Relaxed structures from a DFT study of these cases:
- bis(cyclopentadienyl)dihydridomolybdenum adsorbed on a full inhibitor layer of butanethiol (bound by BuSH → C4H9* + S* + ½ H2; 2.7 per nm²) on bare W(110)
- the reaction MoCp2H2 → MoH(C5H5)2* + H* (MoCp2H2 = bis(cyclopentadienyl)dihydridomolybdenum) at a full inhibitor layer of butanethiol (bound by BuSH → C4H9* + S* + ½ H2; 2.7 per nm²) on bare W(110)
- the reaction MoCp2H2 → C10H11Mo* + H* (by C-H scission; MoCp2H2 = bis(cyclopentadienyl)dihydridomolybdenum) at a full inhibitor layer of butanethiol (bound by BuSH → C4H9* + S* + ½ H2; 2.7 per nm²) on bare W(110)
- the reaction [S]* + MoCp2H2 → H* + [S]MoH(C5H5)2* (MoCp2H2 = bis(cyclopentadienyl)dihydridomolybdenum) at a full inhibitor layer of butanethiol (bound by BuSH → C4H9* + S* + ½ H2; 2.7 per nm²) on bare W(110)
- bis(cyclopentadienyl)dihydridomolybdenum adsorbed on a full inhibitor layer of butanethiol (bound by BuSH → C4H9* + S* + ½ H2; 2.7 per nm²), less one molecule per cell, on bare W(110)
- the reaction MoCp2H2 → MoH(C5H5)2* + H* (MoCp2H2 = bis(cyclopentadienyl)dihydridomolybdenum) at a full inhibitor layer of butanethiol (bound by BuSH → C4H9* + S* + ½ H2; 2.7 per nm²), less one molecule per cell, on bare W(110)

They can include metastable forms and reference structures, such as a clean host or a free molecule. Learned potentials proposed many of the starting structures, and made any amorphous part.

A slab (C22H39MoS3W84), relaxed in r2SCAN+rVV10 with the first 42 atoms held:
149
Lattice="12.9382 0 0 -5.9863 11.47 0 0 0 25" pbc="T T F"
W 3.862 0.273 6
W 11.586 0.819 6
W 6.373 1.365 6
W 1.159 1.912 6
W 8.883 2.458 6
W 3.669 3.004 6
W -1.545 3.55 6
W 6.179 4.096 6
W 0.965 4.643 6
W 8.69 5.189 6
W 3.476 5.735 6
W -1.738 6.281 6
W 5.986 6.827 6
W 0.772 7.374 6
W 8.497 7.92 6
W 3.283 8.466 6
W -1.931 9.012 6
W 5.793 9.558 6
W 0.579 10.104 6
W -4.635 10.651 6
W 3.09 11.197 6
W 0 0 8.235
W 7.724 0.546 8.235
W 2.51 1.092 8.235
W 10.235 1.639 8.235
W 5.021 2.185 8.235
W -0.193 2.731 8.235
W 7.531 3.277 8.235
W 2.317 3.823 8.235
W 10.042 4.37 8.235
W 4.828 4.916 8.235
W -0.386 5.462 8.235
W 7.338 6.008 8.235
W 2.124 6.554 8.235
W -3.09 7.101 8.235
W 4.635 7.647 8.235
W -0.579 8.193 8.235
W 7.145 8.739 8.235
W 1.931 9.285 8.235
W -3.283 9.832 8.235
W 4.441 10.378 8.235
W -0.772 10.924 8.235
W -1.549 3.547 10.41
W 5.972 6.846 10.434
W 3.895 0.262 10.459
W 11.594 0.813 10.481
W 6.376 1.35 10.509
W 1.166 1.903 10.45
W 8.872 2.445 10.494
W 3.651 3 10.452
W 6.167 4.091 10.484
W 0.965 4.638 10.466
W 8.675 5.198 10.474
W 3.467 5.735 10.474
W -1.751 6.288 10.506
W 0.774 7.367 10.487
W 8.489 7.919 10.488
W 3.283 8.466 10.459
W -1.942 9.011 10.518
W 5.802 9.554 10.452
W 0.591 10.121 10.473
W -4.621 10.647 10.495
W 3.098 11.199 10.469
W 0.014 0.036 12.624
W 2.549 1.042 12.596
W -0.257 2.799 12.6
W 2.31 3.819 12.636
W 10.047 4.281 12.584
W 4.777 4.915 12.605
W 7.232 6.037 12.616
W 4.633 7.681 12.638
W -0.568 8.223 12.638
W 1.982 9.249 12.626
W 4.484 10.426 12.622
W 7.775 0.503 12.746
W 10.255 1.619 12.71
W 4.983 2.246 12.683
W 7.494 3.299 12.712
W -0.435 5.451 12.667
W 2.12 6.515 12.718
W 7.123 8.742 12.673
W -3.328 9.827 12.724
W -3.13 7.033 12.774
W -0.766 10.924 12.878
H 0.361 9.466 13.671
H 7.624 1.95 14.126
S 1.224 2.04 14.326
S 8.626 5.089 14.331
C 9.645 0.261 14.422
H 4.406 1.931 14.426
S -1.336 6.86 14.438
C 2.905 7.832 14.38
H 10.757 2.193 14.643
H 1.664 5.955 14.584
H 2.524 8.873 14.624
C -4.663 9.27 14.619
H 7.148 9.473 14.581
H 8.575 0.106 14.749
H 3.982 7.877 14.712
H 4.149 10.738 14.677
H -4.34 10.27 14.944
Mo 6.049 1.53 14.954
C -0.812 10.995 15.085
C 2.143 6.82 15.211
C 10.262 1.361 15.266
H 3.068 0.204 15.483
H 8.163 7.301 15.527
H 1.248 7.286 15.634
H 12.148 0.423 15.673
H 1.038 9.889 15.728
H 9.471 1.9 15.787
H 5.794 4.442 15.771
H 3.834 5.645 15.773
C 8.483 8.309 15.79
C -2.101 11.026 15.77
C 0.003 10.131 15.929
H -3.388 8.26 16.018
H 5.749 9.02 16.082
C 11.342 0.907 16.238
H 8.185 3.376 16.21
C 5.972 3.491 16.249
H 1.837 4.232 16.26
C 2.958 6.085 16.264
H -0.676 2.86 16.412
C 7.25 2.91 16.471
H 3.93 2.729 16.74
C 5 2.595 16.773
H 6.009 7.415 16.758
H 10.915 0.137 16.892
C 6.198 8.48 16.922
C -2.056 10.213 16.885
C 2.141 5.011 16.966
H 3.33 6.822 16.984
C 7.696 8.749 17.032
C -0.745 9.662 16.985
C 7.07 1.667 17.129
C -1.056 2.068 17.061
H -5.073 9.817 17.214
C 5.678 1.474 17.311
H 7.847 0.981 17.434
H 1.233 5.433 17.403
H -2.858 10.049 17.591
H 5.212 0.606 17.746
H -0.239 1.748 17.711
H 11.098 2.498 17.689
H 2.711 4.54 17.768
H 5.67 8.784 17.829
H -0.403 8.989 17.761
H 8.091 8.218 17.906

A slab (C22H39MoS3W84), relaxed in r2SCAN+rVV10 with the first 42 atoms held:
149
Lattice="12.9382 0 0 -5.9863 11.47 0 0 0 25" pbc="T T F"
W 3.862 0.273 6
W 11.586 0.819 6
W 6.373 1.365 6
W 1.159 1.912 6
W 8.883 2.458 6
W 3.669 3.004 6
W -1.545 3.55 6
W 6.179 4.096 6
W 0.965 4.643 6
W 8.69 5.189 6
W 3.476 5.735 6
W -1.738 6.281 6
W 5.986 6.827 6
W 0.772 7.374 6
W 8.497 7.92 6
W 3.283 8.466 6
W -1.931 9.012 6
W 5.793 9.558 6
W 0.579 10.104 6
W -4.635 10.651 6
W 3.09 11.197 6
W 0 0 8.235
W 7.724 0.546 8.235
W 2.51 1.092 8.235
W 10.235 1.639 8.235
W 5.021 2.185 8.235
W -0.193 2.731 8.235
W 7.531 3.277 8.235
W 2.317 3.823 8.235
W 10.042 4.37 8.235
W 4.828 4.916 8.235
W -0.386 5.462 8.235
W 7.338 6.008 8.235
W 2.124 6.554 8.235
W -3.09 7.101 8.235
W 4.635 7.647 8.235
W -0.579 8.193 8.235
W 7.145 8.739 8.235
W 1.931 9.285 8.235
W -3.283 9.832 8.235
W 4.441 10.378 8.235
W -0.772 10.924 8.235
W -1.532 3.545 10.441
W 5.784 9.539 10.447
W 3.871 0.277 10.484
W 11.594 0.822 10.466
W 6.375 1.357 10.468
W 1.184 1.924 10.503
W 8.895 2.458 10.49
W 3.676 3.02 10.471
W 6.185 4.086 10.483
W 0.973 4.636 10.451
W 8.684 5.194 10.477
W 3.454 5.743 10.471
W -1.745 6.28 10.494
W 5.965 6.835 10.46
W 0.767 7.37 10.471
W 8.486 7.923 10.487
W 3.275 8.477 10.453
W -1.943 9.009 10.487
W 0.58 10.118 10.457
W -4.624 10.644 10.473
W 3.107 11.207 10.461
W 10.097 4.286 12.623
W 7.332 6.011 12.639
W 2.1 6.625 12.632
W 4.654 7.722 12.626
W -0.579 8.221 12.648
W 1.943 9.305 12.616
W 4.419 10.424 12.637
W 6.933 11.407 12.561
W 7.706 0.528 12.671
W 2.508 1.098 12.692
W 10.279 1.593 12.728
W 5.006 2.17 12.719
W -0.192 2.796 12.654
W 7.553 3.25 12.674
W 4.85 4.969 12.687
W -0.366 5.438 12.664
W -3.109 7.038 12.714
W 7.157 8.707 12.701
W -3.356 9.825 12.734
W -0.833 10.925 12.734
W 2.384 3.93 12.767
H -1.675 9.591 13.768
H 7.731 1.842 14.139
S 0.707 1.316 14.335
S 8.516 4.831 14.381
S -1.34 6.807 14.42
C 2.663 7.893 14.457
C 10.661 0.12 14.623
H 10.371 2.354 14.585
C 3.423 2.505 14.627
H 2.443 9.005 14.573
H 3.766 7.903 14.716
H 7.323 9.105 14.698
C -4.492 9.354 14.682
Mo 6.24 0.882 14.776
C 4.894 2.751 14.817
C 5.034 4.236 14.818
C 2.684 3.756 14.895
C 3.716 4.79 14.856
H 3.974 10.768 14.879
H 5.656 11.331 15.014
H 3.056 1.582 15.069
H -4.534 10.381 15.068
H 3.55 5.782 15.221
C 10.207 1.416 15.259
H 5.871 4.711 15.316
H 9.132 1.421 15.437
H -0.04 9.42 15.445
H 1.683 6.196 15.47
H 8.994 7.412 15.482
H 1.837 3.803 15.571
C 1.907 7.254 15.648
H 0.924 7.72 15.699
H 5.256 2.357 15.794
C -3.903 8.465 15.776
H -2.839 8.7 15.902
C 0.124 10.345 15.972
H 2.356 10.537 16.062
H -1.999 3.958 16.256
C 1.381 10.938 16.282
H 12.031 1.722 16.37
C 10.955 1.812 16.534
H -1.959 10.974 16.466
C -0.896 11.16 16.531
H 3.618 6.971 16.945
C 7.115 0.655 17.029
C 10.616 3.221 16.996
C 2.614 7.411 16.992
H 7.26 8.378 16.984
H 9.539 3.353 17.132
C 8.322 8.619 17.117
C 5.72 0.766 17.202
H 2.759 8.477 17.196
H 10.694 1.075 17.304
H 7.856 1.335 17.422
H -4.577 9.67 17.432
H 5.216 1.565 17.727
H 11.108 3.454 17.942
H 1.688 5.697 17.937
H 8.878 6.675 17.891
C 1.816 6.767 18.117
H 0.82 7.211 18.189
C -4.008 7.725 18.19
H -2.954 7.968 18.346
H 2.31 6.89 19.082
H 8.416 7.831 19.146
